Relaxed surfaces of MgPd8H6 (P-1)

Miller indices refer to the conventional cell with roughly a = 4.9 Å, b = 5.2 Å, c = 7.5 Å, alpha = 93.9°, beta = 104.1°, gamma = 118.4°. A slab's termination, or an adsorbate's site, needn't be the most stable one. Unless it was free, the lattice is the bulk crystal's, which may come from another functional.

A (001) slab (36 H, 6 Mg and 48 Pd atoms), relaxed in RPBE with the first 45 atoms held:
90
Lattice="-7.3616 -4.6635 0 7.377 -4.6635 0 0 0 27.3126" pbc="T T F"
H 0.022 -7.813 5.994
H -2.518 -6.279 5.968
H 2.395 -6.279 5.968
H -4.896 -4.749 5.979
H 0.017 -4.749 5.979
H 4.93 -4.749 5.979
H -2.442 -3.149 5.994
H 2.471 -3.149 5.994
H -0.069 -1.615 5.968
Pd -0.748 -6.279 6.547
Pd 4.165 -6.279 6.547
Pd 1.701 -1.615 6.547
Pd 1.709 -7.83 6.577
Pd -3.208 -4.736 6.583
Pd 1.705 -4.736 6.583
Pd 6.617 -4.736 6.583
Pd -0.755 -3.167 6.577
Pd 4.158 -3.167 6.577
Pd -1.412 -7.805 8.848
Mg -3.886 -6.291 8.828
Mg 1.027 -6.291 8.828
Pd -3.876 -3.141 8.848
Pd 1.037 -3.141 8.848
Mg -1.438 -1.627 8.828
Pd -6.338 -4.757 8.855
Pd -1.425 -4.757 8.855
Pd 3.488 -4.757 8.855
H -2.56 -4.779 10.3
H 2.352 -4.779 10.3
H -4.983 -3.18 10.324
H -0.071 -3.18 10.324
H 4.842 -3.18 10.324
H -0.112 -0.116 10.3
Pd 0.529 -7.88 11.184
Pd -1.979 -6.302 11.229
Pd 2.934 -6.302 11.229
Pd -4.374 -4.744 11.151
Pd 0.539 -4.744 11.151
Pd 5.452 -4.744 11.151
Pd -1.935 -3.216 11.184
Pd 2.978 -3.216 11.184
Pd 0.47 -1.638 11.229
H -0.207 -6.286 11.729
H 4.705 -6.286 11.729
H 2.241 -1.622 11.729
H 0.719 -7.92 13.096
H -1.719 -3.241 13.074
H 3.214 -3.213 13.061
Pd 0.036 -6.288 13.61
Pd -4.891 -3.266 13.596
Pd 0.05 -3.233 13.596
Pd 4.982 -3.195 13.569
Pd 2.459 -1.645 13.637
Pd -2.47 -4.773 13.669
Pd 2.476 -4.752 13.651
Pd -2.475 -1.676 13.657
Pd -0.034 -0.149 13.685
H 3.112 -6.349 14.408
H -1.856 -6.323 14.486
H -4.309 -4.783 14.549
H 0.632 -4.735 14.533
H 5.572 -4.736 14.467
H 0.498 -1.708 14.559
Mg -0.421 -7.826 15.932
Pd 2.043 -6.335 15.917
Pd 4.52 -4.696 15.95
Pd -2.932 -6.372 15.98
Pd -5.466 -4.835 15.995
Pd -0.494 -4.803 15.97
Mg -3.001 -3.3 16.049
Mg 2.002 -3.258 15.992
Pd -0.564 -1.818 16.014
H 2.128 -6.269 17.801
H -5.621 -4.858 17.966
Pd 1.316 -7.812 18.201
Pd -1.117 -6.406 18.219
Pd 1.249 -4.768 18.24
Pd 6.407 -4.702 18.186
Pd 3.904 -6.132 18.341
Pd 3.814 -3.222 18.318
Pd 1.219 -1.885 18.258
Pd -3.704 -4.956 18.35
Pd -1.311 -3.408 18.374
H -3.153 -3.243 18.562
H -1.609 -1.663 18.578
H -2.012 -5.055 18.931
H 4.873 -4.474 18.9
H 2.802 -4.502 18.992
H 0.45 -3.354 18.986
H 2.856 -1.863 18.977

A (001) slab with OH added as an adsorbate (37 H, 6 Mg, 1 O and 48 Pd atoms), relaxed in RPBE with the first 45 atoms held:
92
Lattice="-7.3616 -4.6635 0 7.377 -4.6635 0 0 0 27.3126" pbc="T T F"
H 0.022 -7.813 5.994
H -2.518 -6.279 5.968
H 2.395 -6.279 5.968
H -4.896 -4.749 5.979
H 0.017 -4.749 5.979
H 4.93 -4.749 5.979
H -2.442 -3.149 5.994
H 2.471 -3.149 5.994
H -0.069 -1.615 5.968
Pd -0.748 -6.279 6.547
Pd 4.165 -6.279 6.547
Pd 1.701 -1.615 6.547
Pd 1.709 -7.83 6.577
Pd -3.208 -4.736 6.583
Pd 1.705 -4.736 6.583
Pd 6.617 -4.736 6.583
Pd -0.755 -3.167 6.577
Pd 4.158 -3.167 6.577
Pd -1.412 -7.805 8.848
Mg -3.886 -6.291 8.828
Mg 1.027 -6.291 8.828
Pd -3.876 -3.141 8.848
Pd 1.037 -3.141 8.848
Mg -1.438 -1.627 8.828
Pd -6.338 -4.757 8.855
Pd -1.425 -4.757 8.855
Pd 3.488 -4.757 8.855
H -2.56 -4.779 10.3
H 2.352 -4.779 10.3
H -4.983 -3.18 10.324
H -0.071 -3.18 10.324
H 4.842 -3.18 10.324
H -0.112 -0.116 10.3
Pd 0.529 -7.88 11.184
Pd -1.979 -6.302 11.229
Pd 2.934 -6.302 11.229
Pd -4.374 -4.744 11.151
Pd 0.539 -4.744 11.151
Pd 5.452 -4.744 11.151
Pd -1.935 -3.216 11.184
Pd 2.978 -3.216 11.184
Pd 0.47 -1.638 11.229
H -0.207 -6.286 11.729
H 4.705 -6.286 11.729
H 2.241 -1.622 11.729
H 0.709 -7.906 13.084
H -1.739 -3.241 13.08
H 3.16 -3.233 13.092
Pd -0.027 -6.316 13.637
Pd -4.895 -3.229 13.575
Pd 0.032 -3.228 13.581
Pd 4.924 -3.225 13.6
Pd -2.478 -1.65 13.633
Pd 2.435 -1.629 13.643
Pd -2.493 -4.777 13.667
Pd 2.415 -4.788 13.657
Pd -0.044 -0.114 13.674
H 3.085 -6.345 14.405
H -1.847 -6.339 14.492
H -4.297 -4.755 14.521
H 0.602 -4.753 14.529
H 5.512 -4.752 14.525
H 0.568 -1.686 14.489
Pd 1.878 -6.416 15.932
Mg 1.968 -3.208 15.948
Mg -0.523 -7.934 16.025
Pd -2.913 -6.365 15.994
Pd -5.427 -4.758 15.997
Pd -0.553 -4.752 15.955
Pd 4.382 -4.793 15.965
Mg -2.981 -3.224 15.995
Pd -0.522 -1.732 15.96
H 1.833 -6.367 17.74
Pd 1.27 -4.641 18.125
Pd 6.118 -4.899 18.247
Pd -3.631 -4.814 18.239
Pd 3.727 -3.228 18.24
Pd 1.25 -1.721 18.231
Pd 1.202 -8.056 18.345
Pd -1.149 -6.376 18.304
Pd 3.642 -6.393 18.269
Pd -1.237 -3.222 18.274
H -1.907 -7.951 18.711
H -4.439 -6.375 18.817
H -1.944 -4.796 18.812
H 2.937 -4.696 18.82
H -6.929 -4.883 18.905
H -4.368 -3.344 18.873
H 0.539 -3.225 18.896
H -2.091 -1.768 18.926
O 0.267 -6.777 19.923
H -0.2 -7.368 20.539

A (001) slab with OH added as an adsorbate (37 H, 6 Mg, 1 O and 48 Pd atoms), relaxed in RPBE with the first 45 atoms held:
92
Lattice="-7.3616 -4.6635 0 7.377 -4.6635 0 0 0 27.3126" pbc="T T F"
H 0.022 -7.813 5.994
H -2.518 -6.279 5.968
H 2.395 -6.279 5.968
H -4.896 -4.749 5.979
H 0.017 -4.749 5.979
H 4.93 -4.749 5.979
H -2.442 -3.149 5.994
H 2.471 -3.149 5.994
H -0.069 -1.615 5.968
Pd -0.748 -6.279 6.547
Pd 4.165 -6.279 6.547
Pd 1.701 -1.615 6.547
Pd 1.709 -7.83 6.577
Pd -3.208 -4.736 6.583
Pd 1.705 -4.736 6.583
Pd 6.617 -4.736 6.583
Pd -0.755 -3.167 6.577
Pd 4.158 -3.167 6.577
Pd -1.412 -7.805 8.848
Mg -3.886 -6.291 8.828
Mg 1.027 -6.291 8.828
Pd -3.876 -3.141 8.848
Pd 1.037 -3.141 8.848
Mg -1.438 -1.627 8.828
Pd -6.338 -4.757 8.855
Pd -1.425 -4.757 8.855
Pd 3.488 -4.757 8.855
H -2.56 -4.779 10.3
H 2.352 -4.779 10.3
H -4.983 -3.18 10.324
H -0.071 -3.18 10.324
H 4.842 -3.18 10.324
H -0.112 -0.116 10.3
Pd 0.529 -7.88 11.184
Pd -1.979 -6.302 11.229
Pd 2.934 -6.302 11.229
Pd -4.374 -4.744 11.151
Pd 0.539 -4.744 11.151
Pd 5.452 -4.744 11.151
Pd -1.935 -3.216 11.184
Pd 2.978 -3.216 11.184
Pd 0.47 -1.638 11.229
H -0.207 -6.286 11.729
H 4.705 -6.286 11.729
H 2.241 -1.622 11.729
H 0.732 -7.892 13.085
H 3.196 -3.26 13.079
H -1.69 -3.223 13.062
Pd -0.013 -6.297 13.643
Pd 4.97 -3.285 13.593
Pd -4.879 -3.197 13.611
Pd 0.082 -3.21 13.565
Pd -2.449 -1.653 13.637
Pd 2.51 -1.641 13.618
Pd 0.011 -0.138 13.634
Pd 2.451 -4.805 13.68
Pd -2.46 -4.73 13.684
H -1.843 -6.361 14.412
H 3.047 -6.331 14.538
H 5.544 -4.784 14.526
H -4.234 -4.747 14.509
H 0.621 -4.728 14.521
H 0.644 -1.682 14.487
Mg -0.428 -7.994 15.926
Pd -2.859 -6.403 15.928
Mg 2.057 -3.187 15.94
Pd 1.891 -6.382 16.02
Pd 4.434 -4.852 16.033
Pd -5.363 -4.781 15.96
Pd -0.514 -4.663 15.952
Mg -2.994 -3.166 16.039
Pd -0.456 -1.716 15.955
H 0.932 -6.339 17.698
Pd -0.926 -6.442 18.129
Pd 1.314 -4.569 18.134
Pd -3.456 -4.955 18.227
Pd 6.318 -4.768 18.214
Pd 1.356 -1.685 18.236
Pd 1.513 -8.041 18.315
H -3.011 -3.221 18.324
Pd 3.862 -3.197 18.268
Pd -1.203 -3.145 18.324
Pd 3.724 -6.181 18.463
H -1.709 -4.899 18.648
H -1.759 -7.882 18.814
H -4.359 -6.432 18.906
H -6.748 -4.788 18.891
H 2.943 -4.587 18.913
H 0.573 -3.147 18.926
H -1.915 -1.526 18.883
O 2.538 -7.171 20.067
H 1.968 -6.472 20.435

A (001) slab with OH added as an adsorbate (37 H, 6 Mg, 1 O and 48 Pd atoms), relaxed in RPBE with the first 45 atoms held:
92
Lattice="-7.3616 -4.6635 0 7.377 -4.6635 0 0 0 27.3126" pbc="T T F"
H 0.022 -7.813 5.994
H -2.518 -6.279 5.968
H 2.395 -6.279 5.968
H -4.896 -4.749 5.979
H 0.017 -4.749 5.979
H 4.93 -4.749 5.979
H -2.442 -3.149 5.994
H 2.471 -3.149 5.994
H -0.069 -1.615 5.968
Pd -0.748 -6.279 6.547
Pd 4.165 -6.279 6.547
Pd 1.701 -1.615 6.547
Pd 1.709 -7.83 6.577
Pd -3.208 -4.736 6.583
Pd 1.705 -4.736 6.583
Pd 6.617 -4.736 6.583
Pd -0.755 -3.167 6.577
Pd 4.158 -3.167 6.577
Pd -1.412 -7.805 8.848
Mg -3.886 -6.291 8.828
Mg 1.027 -6.291 8.828
Pd -3.876 -3.141 8.848
Pd 1.037 -3.141 8.848
Mg -1.438 -1.627 8.828
Pd -6.338 -4.757 8.855
Pd -1.425 -4.757 8.855
Pd 3.488 -4.757 8.855
H -2.56 -4.779 10.3
H 2.352 -4.779 10.3
H -4.983 -3.18 10.324
H -0.071 -3.18 10.324
H 4.842 -3.18 10.324
H -0.112 -0.116 10.3
Pd 0.529 -7.88 11.184
Pd -1.979 -6.302 11.229
Pd 2.934 -6.302 11.229
Pd -4.374 -4.744 11.151
Pd 0.539 -4.744 11.151
Pd 5.452 -4.744 11.151
Pd -1.935 -3.216 11.184
Pd 2.978 -3.216 11.184
Pd 0.47 -1.638 11.229
H -0.207 -6.286 11.729
H 4.705 -6.286 11.729
H 2.241 -1.622 11.729
H 0.712 -7.913 13.09
H -1.729 -3.231 13.086
H 3.178 -3.236 13.088
Pd 0.001 -6.306 13.633
Pd -2.475 -4.776 13.649
Pd -4.886 -3.23 13.582
Pd 0.04 -3.214 13.579
Pd 4.955 -3.227 13.579
Pd -2.476 -1.648 13.632
Pd 2.447 -1.642 13.623
Pd 2.437 -4.778 13.671
Pd -0.026 -0.134 13.697
H 3.053 -6.352 14.499
H -1.844 -6.339 14.47
H -4.296 -4.747 14.505
H 0.651 -4.743 14.499
H 5.527 -4.747 14.514
H 0.548 -1.686 14.546
Pd -2.953 -6.368 15.942
Pd -0.5 -4.738 15.95
Mg -0.476 -7.904 15.98
Pd 1.958 -6.387 15.964
Pd -5.401 -4.785 15.968
Pd 4.417 -4.761 15.962
Mg -2.947 -3.249 15.985
Mg 1.971 -3.22 15.985
Pd -0.529 -1.766 16.011
Pd -1.138 -6.356 18.137
Pd 3.775 -6.364 18.225
Pd -3.588 -4.799 18.213
Pd 1.31 -4.786 18.211
Pd 6.209 -4.756 18.236
Pd 1.319 -7.903 18.277
Pd -1.173 -3.292 18.312
Pd 3.762 -3.209 18.255
Pd 1.292 -1.697 18.26
H -1.869 -1.712 18.717
H -1.818 -7.855 18.824
H 0.509 -6.357 18.795
H -4.37 -6.342 18.824
H -6.837 -4.773 18.828
H 3.017 -4.767 18.789
H -4.285 -3.269 18.812
H 0.599 -3.261 18.819
H -1.216 -4.81 21.104
O -1.498 -3.879 21.099
H -2.465 -3.926 21.189

A (001) slab (12 H, 2 Mg and 16 Pd atoms), relaxed in r2SCAN:
30
Lattice="4.8456 0 0 2.416 4.5731 0 0 0 27.0936" pbc="T T F"
H 4.787 1.499 7.228
H 2.27 3.002 7.201
H 4.781 4.499 7.214
Pd 1.595 1.485 7.84
Pd 4.021 3.002 7.806
Pd 6.437 4.514 7.843
Mg 5.747 2.993 10.038
Pd 3.346 1.505 10.053
Pd 3.335 4.487 10.057
H 7.023 4.46 11.447
H 2.212 1.466 11.48
Pd 5.21 1.427 12.336
Pd 5.222 4.503 12.32
Pd 2.73 2.975 12.398
H 4.481 2.991 12.881
H 5.337 1.393 14.213
Pd 2.244 1.409 14.696
Pd 4.609 2.957 14.757
Pd 7.012 4.454 14.773
H 2.761 2.918 15.614
H 5.212 4.497 15.647
Pd 1.627 2.879 17.04
Pd 4.054 4.47 17.037
Mg 4.072 1.391 17.056
Pd 0.952 1.382 19.287
Pd 3.378 2.899 19.254
Pd 5.798 4.443 19.25
H 2.704 1.382 19.893
H 5.031 2.885 19.866
H 2.608 4.458 19.879

A (001) slab with H2 beyond the crystal's formula (26 H, 4 Mg and 32 Pd atoms), relaxed in r2SCAN:
62
Lattice="4.8456 0 0 -0.0136 9.1462 0 0 0 29.5739" pbc="T T F"
H 2.319 8.919 8.237
H 4.701 1.506 8.4
H 2.186 2.985 8.406
H 4.707 4.461 8.417
H 2.287 6.061 8.408
H 4.599 7.578 8.373
Pd 1.486 1.452 9.031
Pd 3.944 2.995 9.023
Pd 1.517 4.494 9.042
Pd 3.928 6.039 9.04
Pd 1.496 7.543 8.984
Pd 3.877 9.036 9.067
H 2.518 0.527 10.231
Mg 0.879 3.01 11.244
Pd 3.32 1.566 11.349
Pd 3.283 4.497 11.277
Pd 0.868 6.06 11.258
Mg 3.281 7.491 11.269
Pd 0.874 9.023 11.287
H 2.129 4.459 12.677
H 4.605 6.04 12.712
H 4.54 9.021 12.688
H 2.113 1.459 12.86
Pd 0.333 4.5 13.544
Pd 2.77 9.051 13.545
Pd 0.333 1.433 13.562
Pd 2.74 5.993 13.572
Pd 0.27 7.536 13.624
Pd 2.698 2.997 13.658
H 4.448 2.991 14.125
H 2.012 7.546 14.134
H 0.525 1.393 15.449
H 2.947 5.984 15.44
Pd 2.275 1.386 15.916
Pd 4.69 5.994 15.95
Pd 4.64 2.95 16.012
Pd 2.19 4.479 16.029
Pd 2.22 7.537 16.002
Pd 4.626 9.03 16.03
H 2.86 2.925 16.714
H 0.42 4.509 16.886
H 0.354 7.49 16.862
H 2.83 9.071 16.896
Pd 1.654 2.818 18.225
Mg 4.094 1.373 18.33
Pd 4.085 4.507 18.287
Mg 1.679 6.039 18.305
Pd 4.092 7.47 18.316
Pd 1.676 9.033 18.296
H 2.455 3.857 19.343
Pd 3.487 2.931 20.543
Pd 1.082 4.494 20.506
Pd 1.031 7.491 20.534
Pd 3.443 9.036 20.532
Pd 1.029 1.389 20.551
Pd 3.464 5.987 20.59
H 2.787 1.399 21.168
H 0.272 2.878 21.174
H 0.36 5.952 21.201
H 2.672 7.469 21.166
H 0.252 9.069 21.157
H 2.641 4.611 21.337

A (001) slab with H2 beyond the crystal's formula (26 H, 4 Mg and 32 Pd atoms), relaxed in r2SCAN:
62
Lattice="5.1721 0 0 0.6451 8.5689 0 0 0 29.5739" pbc="T T F"
H 1.642 6.287 8.269
H 4.272 8.006 8.327
H 1.323 0.812 8.392
H 3.914 2.199 8.379
H 1.425 3.713 8.391
H 4.204 5.069 8.351
Pd 4.679 0.76 9.023
Pd 2.237 2.166 9.019
Pd 4.945 3.607 9.029
Pd 2.455 5.003 9.04
Pd 5.151 6.41 8.99
Pd 2.694 7.874 9.03
H 0.956 7.823 9.613
Mg 0.784 4.902 11.243
Mg 3.025 0.622 11.253
Pd 0.602 2.072 11.261
Pd 3.255 3.463 11.259
Pd 3.508 6.323 11.284
Pd 0.957 7.73 11.372
H 2.701 4.484 12.648
H 5.238 3.039 12.705
H 2.954 7.314 12.708
H 4.904 0.238 12.796
Pd 4.138 1.803 13.53
Pd 1.418 0.375 13.587
Pd 1.644 3.29 13.602
Pd 4.331 4.658 13.559
Pd 1.876 6.078 13.573
Pd 4.512 7.561 13.665
H 2.455 1.749 14.121
H 5.369 6.032 14.142
H 4.384 4.472 15.432
H 1.481 0.186 15.453
Pd 5.241 2.943 15.909
Pd 4.97 0.132 16.044
Pd 2.518 1.56 15.987
Pd 2.705 4.426 16.001
Pd 5.422 5.846 16.015
Pd 2.937 7.214 15.972
H 4.203 1.697 16.778
H 1.627 3.19 16.866
H 1.88 6.02 16.926
H 4.515 7.465 16.869
Pd 3.624 2.774 18.202
Mg 0.91 1.313 18.321
Pd 1.073 4.181 18.29
Mg 3.797 5.602 18.331
Pd 1.326 7.041 18.315
Pd 3.979 8.432 18.313
H 3.625 2.681 19.961
Pd 1.887 2.63 20.544
Pd 2.126 5.501 20.534
Pd 4.808 6.897 20.545
Pd 4.429 1.175 20.551
Pd 4.602 4.094 20.584
Pd 2.344 8.338 20.555
H 2.613 1.123 21.182
H 0.309 2.498 21.247
H 5.549 5.435 21.223
H 3.155 6.791 21.183
H 0.667 8.305 21.195
H 2.938 4.217 21.305

A (001) slab (24 H, 4 Mg and 32 Pd atoms), relaxed in r2SCAN:
60
Lattice="5.1784 0 0 -0.6316 8.5583 0 0 0 29.5739" pbc="T T F"
H 1.622 6.239 8.298
H 3.802 0.929 8.432
H 1.095 2.329 8.431
H 3.71 3.709 8.505
H 0.633 8.052 8.472
Pd 2.36 7.944 8.945
Pd 0.297 0.863 9.049
Pd 2.826 2.276 9.07
Pd 0.185 3.686 9.109
Pd 2.668 5.098 9.111
Pd 0.041 6.466 9.07
H 3.55 6.719 9.611
Pd 4.035 7.814 11.244
Pd 2.039 0.673 11.251
Mg 4.492 2.141 11.267
Pd 1.79 3.577 11.331
Pd 4.345 4.93 11.339
Mg 1.573 6.405 11.298
H 0.033 0.288 12.644
H 2.533 1.643 12.685
H 2.325 4.602 12.723
H -0.364 5.968 12.778
Pd 0.906 1.865 13.523
Pd 3.638 0.492 13.598
Pd 3.376 3.316 13.59
Pd 3.167 6.149 13.577
Pd 0.462 7.6 13.561
Pd 0.728 4.783 13.677
H -0.08 3.218 14.128
H 2.18 7.526 14.131
H 3.26 3.171 15.446
H 0.369 7.422 15.443
Pd 2.452 1.606 15.897
Pd 0.013 0.24 15.997
Pd -0.196 3.073 15.984
Pd 4.72 5.897 15.976
Pd 2.087 7.347 16.013
Pd 2.273 4.524 16.051
H 3.543 0.421 16.796
H 0.855 1.786 16.851
H 0.647 4.746 16.889
H 3.147 6.101 16.93
Pd 4.013 1.459 18.235
Pd 1.389 2.812 18.243
Mg 3.866 4.248 18.307
Pd 1.141 5.716 18.323
Pd 3.692 7.133 18.33
Mg 0.975 8.542 18.276
H 4.177 8.228 19.963
Pd 0.512 1.291 20.463
Pd 2.995 2.703 20.465
Pd 0.354 4.113 20.504
Pd 2.882 5.525 20.525
Pd 2.507 8.481 20.504
Pd 0.188 7.003 20.629
H 4.649 2.68 21.069
H 2.085 4.06 21.143
H 4.556 5.46 21.141
H 1.915 6.896 21.101
H 1.558 0.15 21.275

A (001) slab with MgPd8H4 beyond the crystal's formula (22 H, 4 Mg and 32 Pd atoms), relaxed in r2SCAN:
58
Lattice="4.8456 0 0 -0.0136 9.1462 0 0 0 27.0936" pbc="T T F"
H 2.254 2.998 7.239
H 2.366 6.106 7.248
H 2.358 9.023 7.233
H 4.762 1.449 7.276
H 4.758 4.532 7.251
Pd 1.586 1.451 7.84
Pd 4.016 2.997 7.796
Pd 1.58 4.534 7.848
Pd 4.014 6.081 7.848
Pd 1.559 7.567 7.871
Pd 4.008 9.043 7.852
Pd 3.343 1.486 10.043
Mg 0.893 2.984 10.029
Pd 3.33 4.496 10.048
Mg 3.303 7.557 10.047
Pd 0.893 6.079 10.068
Pd 0.887 9.052 10.069
H 2.185 4.454 11.428
H 2.209 1.463 11.458
H 4.613 6.033 11.514
H 4.578 9.035 11.464
Pd 0.356 1.428 12.339
Pd 0.372 4.494 12.322
Pd 2.772 5.991 12.343
Pd 2.784 9.084 12.33
Pd 2.723 2.966 12.383
Pd 0.294 7.549 12.405
H 4.468 2.988 12.892
H 2.05 7.561 12.87
H 0.505 1.396 14.201
H 2.909 5.969 14.223
Pd 2.25 1.418 14.711
Pd 4.665 5.981 14.689
Pd 4.617 2.956 14.755
Pd 2.175 4.446 14.764
Pd 2.187 7.539 14.751
Pd 4.588 9.036 14.772
H 2.764 2.92 15.636
H 0.382 4.495 15.63
H 0.346 7.497 15.58
H 2.774 9.076 15.666
Pd 4.073 4.478 17.025
Mg 1.657 5.973 17.047
Pd 4.067 7.451 17.025
Pd 1.629 9.034 17.046
Mg 4.08 1.4 17.065
Pd 1.63 2.898 17.051
Pd 0.951 4.487 19.242
Pd 3.4 5.963 19.223
Pd 0.946 7.449 19.245
Pd 3.38 8.996 19.246
Pd 0.957 1.386 19.298
Pd 3.387 2.933 19.253
H 0.211 2.935 19.818
H 2.593 7.424 19.846
H 0.201 8.998 19.843
H 2.719 1.386 19.854
H 2.601 4.507 19.861

A (001) slab with H2 beyond the crystal's formula (14 H, 2 Mg and 16 Pd atoms), relaxed in r2SCAN:
32
Lattice="4.8456 0 0 2.416 4.5731 0 0 0 29.5739" pbc="T T F"
H 4.716 4.239 8.179
H 4.638 1.502 8.337
H 2.117 2.998 8.322
Pd 1.414 1.456 9.002
Pd 3.862 2.963 8.956
Pd 6.253 4.447 9.013
H 2.473 0.546 10.149
Mg 5.708 2.949 11.234
Pd 3.295 1.536 11.313
Pd 3.272 4.468 11.265
H 6.949 4.444 12.659
H 2.098 1.452 12.848
Pd 5.17 4.477 13.547
Pd 5.149 1.426 13.554
Pd 2.683 2.981 13.637
H 4.422 2.973 14.14
H 5.397 1.411 15.434
Pd 2.29 1.403 15.937
Pd 4.669 2.958 16.02
Pd 7.065 4.479 16.027
H 2.875 2.932 16.726
H 5.286 4.512 16.915
Mg 4.111 1.435 18.34
Pd 1.678 2.848 18.261
Pd 4.117 4.489 18.309
H 2.5 3.838 19.425
Pd 1.111 1.42 20.618
Pd 3.559 2.928 20.572
Pd 5.982 4.509 20.561
H 5.181 2.881 21.237
H 2.856 1.386 21.252
H 0.258 0.145 21.395

A (001) slab with Pd6H6 beyond the crystal's formula (12 H, 1 Mg and 14 Pd atoms), relaxed in r2SCAN:
27
Lattice="4.8456 0 0 2.416 4.5731 0 0 0 25.4796" pbc="T T F"
H 1.345 1.407 7.462
H 3.848 2.988 7.463
H 6.186 4.567 7.464
Pd 2.105 2.988 8.04
Pd 4.532 1.465 8.122
Pd 4.527 4.512 8.123
H 2.126 2.988 9.847
Pd 3.88 2.985 10.422
Pd 1.405 1.456 10.469
Pd 6.246 4.518 10.468
H 4.494 1.464 11.28
H 4.488 4.509 11.276
Pd 3.273 1.509 12.74
Mg 5.693 2.986 12.74
Pd 3.268 4.462 12.739
H 2.053 1.462 14.203
H 6.893 4.507 14.199
Pd 5.14 1.453 15.011
Pd 5.136 4.515 15.011
Pd 2.661 2.986 15.058
H 4.415 2.983 15.632
Pd 2.015 1.459 17.356
Pd 4.436 2.983 17.439
Pd 6.855 4.507 17.358
H 5.201 1.405 18.015
H 2.694 2.983 18.017
H 5.196 4.564 18.017

A (001) slab with CO added as an adsorbate (1 C, 36 H, 6 Mg, 1 O and 48 Pd atoms), relaxed in RPBE with the first 45 atoms held:
92
Lattice="-7.3616 -4.6635 0 7.377 -4.6635 0 0 0 27.3126" pbc="T T F"
H 0.022 -7.813 5.994
H -2.518 -6.279 5.968
H 2.395 -6.279 5.968
H -4.896 -4.749 5.979
H 0.017 -4.749 5.979
H 4.93 -4.749 5.979
H -2.442 -3.149 5.994
H 2.471 -3.149 5.994
H -0.069 -1.615 5.968
Pd -0.748 -6.279 6.547
Pd 4.165 -6.279 6.547
Pd 1.701 -1.615 6.547
Pd 1.709 -7.83 6.577
Pd -3.208 -4.736 6.583
Pd 1.705 -4.736 6.583
Pd 6.617 -4.736 6.583
Pd -0.755 -3.167 6.577
Pd 4.158 -3.167 6.577
Pd -1.412 -7.805 8.848
Mg -3.886 -6.291 8.828
Mg 1.027 -6.291 8.828
Pd -3.876 -3.141 8.848
Pd 1.037 -3.141 8.848
Mg -1.438 -1.627 8.828
Pd -6.338 -4.757 8.855
Pd -1.425 -4.757 8.855
Pd 3.488 -4.757 8.855
H -2.56 -4.779 10.3
H 2.352 -4.779 10.3
H -4.983 -3.18 10.324
H -0.071 -3.18 10.324
H 4.842 -3.18 10.324
H -0.112 -0.116 10.3
Pd 0.529 -7.88 11.184
Pd -1.979 -6.302 11.229
Pd 2.934 -6.302 11.229
Pd -4.374 -4.744 11.151
Pd 0.539 -4.744 11.151
Pd 5.452 -4.744 11.151
Pd -1.935 -3.216 11.184
Pd 2.978 -3.216 11.184
Pd 0.47 -1.638 11.229
H -0.207 -6.286 11.729
H 4.705 -6.286 11.729
H 2.241 -1.622 11.729
H 0.735 -7.906 13.079
H -1.714 -3.243 13.07
H 3.192 -3.227 13.083
Pd 0.001 -6.317 13.639
Pd -4.869 -3.242 13.567
Pd 0.051 -3.227 13.595
Pd 4.952 -3.22 13.599
Pd -2.454 -1.652 13.639
Pd 2.459 -1.636 13.64
Pd -2.466 -4.78 13.676
Pd 2.444 -4.778 13.658
Pd -0.021 -0.116 13.68
H 3.125 -6.349 14.374
H -1.819 -6.337 14.499
H 0.643 -4.76 14.523
H -4.259 -4.744 14.523
H 5.541 -4.749 14.518
H 0.597 -1.685 14.492
Pd 1.937 -6.428 15.906
Mg -0.484 -7.925 16.022
Pd -2.894 -6.372 16
Pd -5.39 -4.774 15.995
Pd -0.507 -4.77 15.97
Pd 4.43 -4.781 15.975
Mg -2.926 -3.234 15.998
Mg 1.992 -3.22 15.955
Pd -0.492 -1.723 15.98
H 1.972 -6.354 17.686
Pd 1.316 -4.699 18.167
Pd 3.748 -3.229 18.249
Pd 1.295 -1.732 18.235
Pd 3.735 -6.4 18.276
Pd 6.183 -4.866 18.264
Pd -3.595 -4.795 18.252
Pd -1.174 -3.243 18.297
Pd 1.244 -7.978 18.394
Pd -1.101 -6.366 18.37
H -1.923 -7.955 18.731
H -4.395 -6.359 18.816
H 2.992 -4.717 18.843
H -6.853 -4.889 18.87
H -1.944 -4.746 18.908
H 0.595 -3.261 18.912
H -2.003 -1.764 18.935
H -4.257 -3.313 18.951
C 0.22 -6.89 19.847
O 0.287 -6.774 21.007
